Relaxed structures: amorphous Ni50Ti21Zr21Co8

A learned potential made each cell by melting and quenching, and DFT then relaxed it at 0 K.

A cell of the glass, with its volume free (8 Co, 50 Ni, 21 Ti and 21 Zr atoms), relaxed in r2SCAN:
100
Lattice="11.2094 0 0 0 11.2094 0 0 0 11.2094" pbc="T T T"
Ni 5.757 6.146 0.231
Zr 8.607 5.169 0.507
Ni 9.986 0.315 0.621
Ni 11.081 5.425 0.634
Ni 1.304 0.686 0.744
Ti 8.698 9.514 0.825
Co 8.002 2.479 0.921
Ni 3.567 7.201 0.917
Ni 3.922 4.569 1.017
Ti 1.389 3.731 1.092
Ni 1.102 7.57 1.166
Ni 2.55 9.561 1.281
Ni 7.222 0.223 1.405
Co 9.83 7.569 1.393
Zr 5.451 9.028 1.397
Ni 4.312 0.337 1.746
Ni 7.377 7.287 1.768
Ni 6.507 4.502 1.875
Ti 5.484 2.442 2.146
Ni 2.75 2.301 2.245
Co 2.147 5.733 2.249
Ni 9.952 3.822 2.309
Ti 11.026 1.615 2.458
Zr 0.092 9.554 2.477
Ti 5.011 6.193 2.696
Ni 9.101 0.132 2.934
Ti 2.217 0.115 3.059
Ti 10.995 6.294 3.078
Ti 8.081 2.532 3.291
Ti 2.649 7.897 3.366
Ni 0.801 3.728 3.521
Co 3.983 9.913 3.543
Zr 8.043 5.647 3.633
Zr 8.661 8.776 3.739
Ni 6.028 8.093 3.821
Zr 6.352 11.012 3.782
Ni 4.097 1.387 4.014
Zr 3.307 4.046 4.058
Co 5.871 4.592 4.448
Ni 11.002 10.987 4.519
Ni 1.693 1.707 4.824
Ni 10.198 4.677 4.806
Ni 1.525 5.983 4.76
Ni 0.06 8.114 4.769
Ni 1.894 9.823 4.976
Ni 4.04 6.525 5.104
Ti 5.899 2.436 5.224
Ni 8.465 0.247 5.333
Zr 10.323 2.121 5.283
Co 9.036 7.038 5.502
Ti 4.558 8.97 5.501
Ni 1.053 3.918 5.937
Ni 8.015 4.235 5.864
Ni 7.258 9.192 5.87
Ti 3.551 0.25 6.019
Zr 6.454 6.774 6.132
Ni 6.161 0.087 6.286
Ni 3.518 2.663 6.3
Ti 2.025 7.878 6.338
Zr 9.953 9.612 6.598
Ni 0.962 11.19 6.713
Ti 2.844 5.164 6.894
Zr 10.89 6.152 6.874
Ti 7.891 2.123 7.124
Ti 5.574 4.201 7.315
Ti 1.19 2.228 7.531
Ni 10.144 3.586 7.486
Ni 2.934 9.721 7.647
Ni 4.056 7.308 7.655
Ni 9.988 1.036 7.82
Ni 8.349 7.938 7.804
Ni 7.897 10.718 7.78
Ti 8.198 5.292 8.069
Ni 0.568 8.785 8.121
Zr 5.66 9.361 8.109
Ni 2.921 0.802 8.339
Zr 5.392 1.41 8.348
Co 1.73 6.565 8.469
Ni 3.551 3.306 8.63
Ni 6.044 6.279 8.708
Co 8.381 3.16 9.227
Ti 1.171 4.481 9.216
Zr 0.477 11.106 9.351
Ni 10.041 4.976 9.517
Ni 9.347 9.665 9.458
Ti 3.925 5.559 9.694
Zr 2.456 8.348 9.945
Zr 8.138 0.78 10.012
Ni 1.665 2.143 9.968
Zr 10.685 7.324 10.015
Zr 7.526 7.647 10.208
Ni 4.928 8.061 10.194
Zr 6.258 3.742 10.352
Ni 6.505 10.105 10.436
Zr 3.802 10.872 10.512
Zr 10.45 2.691 10.678
Ni 1.999 5.868 10.959
Ni 5.741 1.231 11.111
Ti 3.638 2.534 11.065
Ni 0.092 9.486 11.198

A cell of the glass, with its volume free (8 Co, 50 Ni, 21 Ti and 21 Zr atoms), relaxed in r2SCAN:
100
Lattice="11.223 0 0 0 11.223 0 0 0 11.223" pbc="T T T"
Ni 8.393 1.313 0.174
Ni 9.174 10.223 0.352
Ni 6.346 11.152 0.375
Ti 1.215 2.746 0.546
Ni 10.099 2.923 0.464
Ni 0.212 5.098 0.549
Co 9.599 7.369 0.521
Zr 0.285 9.08 0.535
Co 7.39 8.821 0.562
Ni 2.23 7.081 0.665
Ni 4.189 10.037 0.876
Ni 6.007 4.994 1.125
Ni 3.667 2.344 1.202
Ti 6.304 2.554 1.234
Zr 4.966 7.608 1.179
Ti 8.964 5.155 1.306
Zr 3.366 4.858 1.619
Ti 10.329 0.459 1.812
Ni 7.39 6.899 2.04
Zr 1.893 0.368 2.124
Ti 7.652 0.172 2.344
Ni 8.624 2.516 2.284
Ti 2.674 8.848 2.474
Ni 6.234 9.442 2.546
Ni 11.194 2.361 2.712
Zr 0.382 6.686 2.684
Zr 9.14 8.727 2.737
Ni 1.169 4.285 2.933
Zr 4.725 0.34 3.045
Co 4.987 3.595 3.18
Ni 7.34 4.549 3.192
Co 3.304 6.816 3.225
Ni 9.967 4.265 3.276
Ni 0.45 9.594 3.277
Ti 5.625 6.244 3.713
Ti 2.96 2.603 3.75
Ti 6.733 2.261 4.018
Ni 8.894 6.406 4.044
Co 6.97 8.042 4.292
Ni 4.533 8.799 4.329
Ni 0.533 0.719 4.389
Ti 9.321 1.559 4.444
Ni 2.635 10.393 4.42
Ni 9.627 10.498 4.513
Ti 2.409 5.175 4.846
Ni 1.986 8.128 4.782
Ni 10.846 7.787 4.902
Ni 11.121 5.399 5.026
Zr 6.855 10.671 5.049
Ti 0.396 3.079 5.188
Ti 8.606 4.239 5.295
Ni 4.9 1.749 5.52
Zr 5.365 4.319 5.782
Ni 3.873 6.803 5.768
Ni 7.246 6.14 5.944
Ti 2.466 0.862 5.999
Zr 8.774 8.454 6.041
Ni 4.495 10.574 6.031
Zr 0.404 10.048 6.107
Ni 7.415 2.264 6.385
Ni 2.973 3.152 6.385
Ti 5.719 8.142 6.513
Ni 1.321 6.613 6.626
Co 9.713 3.164 7.01
Ti 2.745 8.761 7.05
Zr 9.159 0.341 7.211
Ni 0.301 1.495 7.189
Ni 0.818 4.213 7.281
Zr 9.957 5.928 7.326
Co 11.105 8.181 7.524
Ni 7.195 9.751 7.624
Ni 3.982 1.19 7.752
Ti 6.272 0.729 7.861
Ni 5.129 3.162 8.006
Zr 3.152 5.331 7.951
Ni 5.674 5.67 8.125
Ni 7.52 7.199 8.076
Ti 7.593 4.144 8.214
Co 4.333 10.135 8.299
Ni 2.027 11.093 8.269
Ni 4.271 7.643 8.433
Zr 2.064 2.469 8.869
Ni 8.593 2.076 8.984
Ni 0.716 9.447 9.198
Zr 9.273 8.656 9.345
Ti 10.55 3.699 9.37
Ni 7.957 11.032 9.636
Zr 0.784 6.65 9.693
Zr 5.991 9.151 9.773
Zr 10.751 0.663 9.921
Ni 6.459 1.929 10.007
Ni 9.507 5.716 9.963
Ti 4.98 3.95 10.218
Ti 2.962 8.936 10.174
Zr 4.158 0.68 10.379
Ni 2.316 4.574 10.404
Ni 4.232 6.282 10.36
Zr 7.08 6.336 10.452
Ni 7.874 3.758 10.765
Ni 1.739 11.173 10.838

A cell of the glass, with its volume free (8 Co, 50 Ni, 21 Ti and 21 Zr atoms), relaxed in r2SCAN:
100
Lattice="11.2207 0 0 0 11.2207 0 0 0 11.2207" pbc="T T T"
Zr 3.936 9.899 0.003
Ni 8.976 5.472 0.327
Ni 6.278 8.382 0.336
Ti 0.22 4.782 0.362
Co 9.915 3.059 0.469
Zr 7.32 3.205 0.51
Ni 1.857 6.528 0.77
Ni 1.432 2.701 0.896
Zr 0.843 9.043 0.9
Ni 2.196 0.278 1.004
Ni 5.012 4.727 1.059
Zr 8.78 7.899 1.115
Zr 4.272 2.253 1.157
Ni 9.617 10.343 1.19
Zr 6.935 10.977 1.251
Ni 10.902 6.597 1.947
Zr 4.261 7.09 1.898
Ni 7.062 5.957 2.019
Ti 9.427 1.632 2.15
Ni 5.397 9.256 2.415
Ni 0.212 11.21 2.515
Ni 4.413 0.269 2.555
Ti 9.143 4.64 2.562
Zr 2.542 4.626 2.694
Ni 6.718 1.805 2.789
Ni 0.108 3.627 2.824
Ni 1.828 7.505 2.955
Ni 7.805 9.166 3.023
Ti 2.739 9.906 3.022
Ti 1.969 1.605 3.12
Ti 10.668 8.835 3.312
Zr 5.63 4.277 3.434
Ni 9.105 11.062 3.581
Ni 9.032 6.963 3.758
Ti 6.443 7.326 4.051
Ni 4.483 2.092 4.248
Ni 10.668 1.876 4.284
Zr 0.29 5.951 4.338
Co 3.736 6.303 4.377
Zr 6.093 10.797 4.403
Ni 7.7 4.97 4.559
Ni 4.388 8.734 4.566
Ti 7.953 2.363 4.757
Ni 9.86 4.076 4.87
Co 3.208 11.139 4.904
Zr 0.358 10.901 5.106
Co 1.112 3.677 5.233
Ti 2.064 8.412 5.219
Zr 8.738 9.302 5.495
Ti 3.645 4.326 5.585
Ni 10.817 7.872 5.829
Ni 9.016 0.541 5.862
Ti 2.311 1.927 5.893
Ni 5.863 5.803 5.929
Ni 6.062 3.42 6.146
Ti 8.646 6.442 6.209
Ni 1.962 6.057 6.314
Ni 6.514 8.248 6.313
Ti 5.055 1.181 6.502
Ti 4.21 7.319 6.649
Ni 4.567 9.845 6.649
Ni 8.404 4.09 6.798
Ni 10.893 5.229 6.848
Zr 10.581 2.397 6.857
Ni 6.842 10.662 6.989
Ni 7.584 1.826 7.264
Ni 10.781 9.811 7.397
Zr 2.206 10.749 7.416
Ti 1.831 4.036 7.842
Ni 3.963 2.655 7.939
Ti 1.133 7.864 7.909
Ni 7 6.408 7.998
Ni 8.352 8.834 7.97
Ni 10.097 7.322 8.116
Ti 4.967 4.845 8.15
Ti 8.88 11.162 8.286
Ni 3.091 6.315 8.562
Ni 3.363 8.782 8.625
Ni 7.07 3.731 8.711
Co 0.021 0.736 8.784
Ni 4.309 11.047 8.776
Zr 5.972 8.805 8.935
Zr 9.378 5.12 9.079
Ni 0.791 5.687 9.189
Zr 6.205 1.227 9.443
Ti 9.173 2.398 9.368
Ni 0.394 3.175 9.67
Zr 2.56 1.589 9.806
Ti 10.332 9.377 9.814
Co 8.341 7.483 9.884
Ni 1.583 10.239 9.895
Co 1.794 7.81 10.089
Co 5.061 3.375 10.178
Ni 7.994 9.849 10.365
Ni 4.183 7.287 10.469
Zr 3.035 4.7 10.626
Zr 6.457 5.963 10.575
Ni 10.727 7.101 10.637
Ni 8.682 0.835 10.913
Ti 11.188 0.791 11.126

A cell of the glass, with its volume free (8 Co, 50 Ni, 21 Ti and 21 Zr atoms), relaxed in r2SCAN:
100
Lattice="11.2231 0 0 0 11.2231 0 0 0 11.2231" pbc="T T T"
Ni 4.173 10.184 0.322
Ti 9.839 5.668 0.422
Zr 1.802 6.588 0.519
Ni 8.536 3.362 0.609
Ni 11.13 10.518 0.642
Co 8.256 7.45 0.715
Ni 1.529 4.041 0.822
Ni 5.157 1.112 1.289
Zr 8.592 9.982 1.325
Ni 3.958 8.006 1.423
Ni 1.865 9.198 1.398
Ni 7.571 1.218 1.491
Co 6.241 3.487 1.595
Ti 2.78 0.184 1.845
Ni 9.905 1.269 1.784
Ti 3.558 2.885 1.804
Ni 7.669 5.358 1.887
Ti 4.798 5.645 1.933
Ti 10.7 3.566 1.954
Ni 10.96 8.131 1.958
Ti 5.571 10.283 2.316
Co 1.415 1.951 2.403
Ni 0.283 5.722 2.723
Ni 2.564 4.858 2.84
Ti 9.321 6.637 2.974
Ni 8.416 3.161 3.058
Ni 2.225 7.202 3.129
Zr 0.083 10.625 3.097
Ti 7.016 8.001 3.179
Ti 6.254 1.937 3.431
Co 7.391 10.697 3.486
Ni 4.765 7.715 3.582
Ni 3.996 1.033 3.798
Ni 4.646 3.759 3.756
Ni 9.256 9.111 3.755
Ti 2.963 9.45 3.826
Ni 10.913 2.081 3.886
Zr 6.847 5.133 4.328
Zr 0.09 7.787 4.647
Zr 2.103 3.024 4.654
Ni 5.451 9.79 4.701
Ni 1.606 0.471 4.786
Zr 8.885 1.04 4.811
Zr 9.942 4.305 4.835
Ni 1.308 5.494 4.968
Zr 3.87 5.933 5.097
Ni 8.604 7.006 5.308
Ni 6.222 0.649 5.4
Ni 6.11 7.518 5.609
Ni 10.603 10.32 5.616
Ni 7.501 3.048 5.783
Co 1.667 9.349 5.811
Ni 3.888 8.45 5.898
Zr 7.886 9.548 5.912
Ni 11.108 1.837 6.199
Zr 4.897 2.936 6.218
Zr 3.742 0.019 6.329
Ni 10.658 6.106 6.578
Ni 6.048 5.38 6.913
Ti 1.796 7.136 7.045
Ni 2.27 2.201 7.117
Ti 0.572 4.074 7.128
Ni 2.87 4.689 7.068
Ni 5.679 9.651 7.282
Ti 8.431 5.526 7.428
Ti 0.881 11.04 7.373
Ti 9.247 2.754 7.51
Ni 9.429 0.185 7.551
Zr 10.244 8.49 7.586
Ni 7.38 7.676 7.682
Zr 6.883 0.849 7.777
Co 2.96 9.401 7.981
Zr 4.795 7.427 8.18
Ni 6.865 3.401 8.302
Ni 0.096 1.847 8.646
Ni 4.517 2.075 8.677
Ti 4.726 4.569 8.726
Co 2.493 0.726 8.903
Ti 11.032 5.831 9.145
Ni 2.519 6.089 9.133
Co 1.173 8.082 9.09
Ti 7.894 9.57 9.251
Ti 4.676 10.682 9.288
Ni 10.717 10.565 9.416
Ni 8.904 4.206 9.477
Ni 8.693 6.935 9.539
Zr 2.169 3.575 9.554
Zr 9.099 1.248 10.243
Ni 3.413 8.265 10.229
Ti 1.912 10.134 10.239
Ti 6.26 2.236 10.55
Ni 10.855 3.619 10.501
Zr 6.91 5.257 10.619
Ni 4.413 6.12 10.711
Zr 10.517 8.353 10.682
Ni 3.521 1.336 10.872
Ni 6.615 10.954 10.889
Ni 4.436 3.72 11.002
Zr 0.852 1.479 11.198
Zr 6.017 8.219 11.188

A cell of the glass, with its volume free (8 Co, 50 Ni, 21 Ti and 21 Zr atoms), relaxed in r2SCAN:
100
Lattice="11.2315 0 0 0 11.2315 0 0 0 11.2315" pbc="T T T"
Ni 10.932 1.142 0.137
Ni 5.501 1.844 0.133
Ti 3.64 5.767 0.264
Ni 2.15 0.512 0.53
Ni 8 5.86 0.519
Ni 7.256 8.225 0.668
Co 0.128 3.919 0.812
Ni 8.869 0.475 1.086
Ni 5.726 6.325 1.144
Ni 3.006 7.951 1.124
Ni 9.933 7.647 1.197
Ni 3.93 10.279 1.321
Ni 2.373 4.071 1.376
Ti 6.238 10.756 1.394
Zr 0.547 10.126 1.502
Ti 3.935 1.654 1.727
Ti 7.388 2.403 1.73
Co 4.79 3.881 1.693
Zr 0.924 6.489 1.935
Ti 8.733 9.483 2.108
Ti 1.056 1.951 2.246
Ni 9.928 2.534 2.175
Zr 9.408 5.061 2.445
Ni 5.214 8.45 2.502
Ni 6.777 4.644 2.712
Co 2.581 0.077 2.93
Ti 7.251 7.106 2.878
Ni 7.327 0.633 3.251
Ni 0.713 4.322 3.28
Zr 4.115 5.815 3.256
Ni 11.175 8.762 3.382
Ti 9.799 0.493 3.488
Ni 3.014 3.306 3.466
Zr 2.644 8.755 3.589
Co 9.517 7.357 3.752
Zr 4.985 10.691 4.037
Ni 7.227 9.425 4.06
Zr 5.481 2.67 4.199
Ni 0.667 10.915 4.339
Ni 0.079 2.329 4.458
Ni 1.039 6.658 4.453
Zr 8.75 2.88 4.723
Ni 9.494 9.882 4.915
Zr 2.6 1.348 5.052
Ti 6.937 5.162 5.076
Ti 5.384 7.813 5.054
Zr 10.265 5.534 5.483
Ni 8.078 7.711 5.46
Ti 7.477 0.336 5.615
Zr 2.199 4.517 5.636
Ni 2.904 7.203 5.871
Zr 0.379 8.757 5.947
Ni 3.568 9.581 6.009
Ni 4.793 5.612 6.186
Ni 5.012 0.746 6.407
Ni 6.75 2.545 6.478
Ni 6.073 9.585 6.539
Zr 10.734 0.741 6.568
Ni 4.35 3.15 6.621
Ni 10.796 3.281 6.693
Ni 1.891 10.973 6.856
Ni 8.487 4.498 6.972
Zr 8.637 9.507 7.401
Zr 7.048 6.769 7.515
Ni 9.701 6.916 7.518
Zr 1.202 6.562 7.845
Ti 4.356 7.814 7.751
Ti 2.56 1.864 7.904
Ni 6.252 4.311 7.947
Ni 1.39 3.926 8.099
Ni 2.178 8.929 8.106
Ni 6.913 0.197 8.157
Ti 8.426 2.429 8.305
Ti 4.24 10.539 8.294
Ni 10.836 8.943 8.52
Zr 3.84 4.849 8.626
Ti 5.42 2.033 8.749
Ti 10.453 4.625 8.75
Ni 10.972 2.158 8.923
Ni 6.414 9.012 8.928
Ni 9.484 0.253 9.04
Ni 8.236 5.116 9.322
Zr 0.923 11.002 9.404
Ni 3.216 7.275 9.74
Ni 5.813 6.601 9.8
Ni 3.469 1.017 9.945
Zr 8.882 7.585 9.963
Co 7.539 1.552 10.323
Co 1.436 5.242 10.32
Ni 5.483 10.976 10.311
Ni 2.995 9.751 10.423
Ti 7.857 10.36 10.445
Ti 1.463 2.697 10.488
Zr 0.855 7.944 10.529
Ni 3.768 3.347 10.715
Zr 6.378 4.176 10.724
Ti 9.341 3.055 10.929
Co 10.095 9.837 10.884
Co 10.354 5.637 10.983
Ti 5.078 8.549 10.974

A cell of the glass, with its volume free (8 Co, 50 Ni, 21 Ti and 21 Zr atoms), relaxed in r2SCAN:
100
Lattice="11.2276 0 0 0 11.2276 0 0 0 11.2276" pbc="T T T"
Ti 3.287 6.373 0.102
Ni 10.13 7.527 0.181
Ni 0.981 6.33 0.41
Ni 0.13 3.073 0.532
Ti 9.734 9.783 0.467
Ti 9.752 5.101 0.606
Ti 5.117 8.67 0.619
Ni 7.336 9.503 0.621
Ni 10.416 0.893 0.757
Ni 8.646 2.638 0.806
Ni 2.278 4.191 0.975
Ni 6.394 6.566 1.148
Ti 3.327 10.892 1.13
Ni 0.83 10.321 1.205
Ni 5.747 11.15 1.474
Ni 2.522 8.435 1.628
Ni 1.427 1.318 1.744
Ni 3.966 2.106 1.815
Ni 8.367 0.417 1.981
Zr 4.715 4.658 1.98
Ni 7.62 4.636 2.057
Ti 8.423 7.223 2.077
Co 0.28 4.977 2.26
Zr 6.612 2.182 2.387
Ni 4.438 7.16 2.382
Zr 0.145 7.886 2.495
Ni 2.337 6.029 2.721
Ni 6.359 8.749 2.741
Ni 8.665 9.423 2.769
Zr 9.995 3.054 2.883
Co 4.109 9.643 2.999
Ti 10.413 10.973 3.126
Zr 1.97 3.079 3.384
Ni 9.37 5.689 3.542
Ti 1.808 10.425 3.583
Ti 6.979 10.715 4.029
Zr 4.287 0.654 4.076
Ni 4.924 3.265 4.061
Ni 8.414 1.661 4.328
Zr 6.309 6.798 4.313
Ti 3.179 7.852 4.357
Ti 7.549 4.125 4.537
Ni 10.948 1.403 4.732
Zr 0.365 5.782 4.811
Zr 9.321 8.301 4.968
Ni 0.775 8.642 4.971
Ni 5.309 9.29 5.173
Ni 2.076 0.984 5.325
Co 9.794 3.694 5.317
Zr 3.334 5.031 5.328
Ni 9.044 10.952 5.375
Ti 6.422 1.944 5.802
Ni 8.547 6.003 5.826
Ni 2.786 9.96 5.844
Ni 3.832 2.511 6.111
Ni 5.619 4.285 6.211
Co 4.763 6.795 6.246
Zr 1.012 3.032 6.361
Co 2.242 7.529 6.494
Ni 7.093 8.116 6.557
Zr 0.228 10.737 6.607
Ni 4.797 0.205 6.687
Ti 9.312 1.791 6.797
Ni 1.395 5.463 7.341
Ni 9.335 9.49 7.305
Zr 7.111 10.608 7.286
Ti 0.097 7.712 7.414
Ni 7.736 3.6 7.452
Zr 10.061 4.858 7.474
Zr 4.331 8.826 7.563
Zr 6.705 5.981 7.841
Ti 2.736 0.667 7.88
Ni 8.9 7.349 8.078
Ti 5.088 2.801 8.311
Ni 2.771 3.333 8.25
Ti 3.772 5.714 8.336
Ni 1.749 9.381 8.262
Co 0.391 1.915 8.408
Ni 7.19 1.617 8.715
Ni 9.591 0.247 8.775
Ni 1.968 7.01 9.101
Co 6.23 8.514 9.247
Ni 10.514 9.097 9.335
Ni 8.742 5.253 9.524
Ni 10.826 6.556 9.488
Ni 8.21 9.712 9.562
Zr 9.566 2.673 9.725
Zr 1.071 4.459 9.776
Zr 5.17 11.002 9.769
Ti 0.502 0.12 9.892
Ni 3.693 8.457 10.011
Ni 5.377 6.471 10.135
Co 2.747 10.702 10.05
Ni 4.102 4.216 10.319
Ti 7.94 7.378 10.453
Zr 2.751 2.034 10.663
Zr 6.766 4.225 10.727
Ti 1.272 8.64 10.706
Ti 7.746 0.567 10.865
Ni 5.487 2.009 11.015
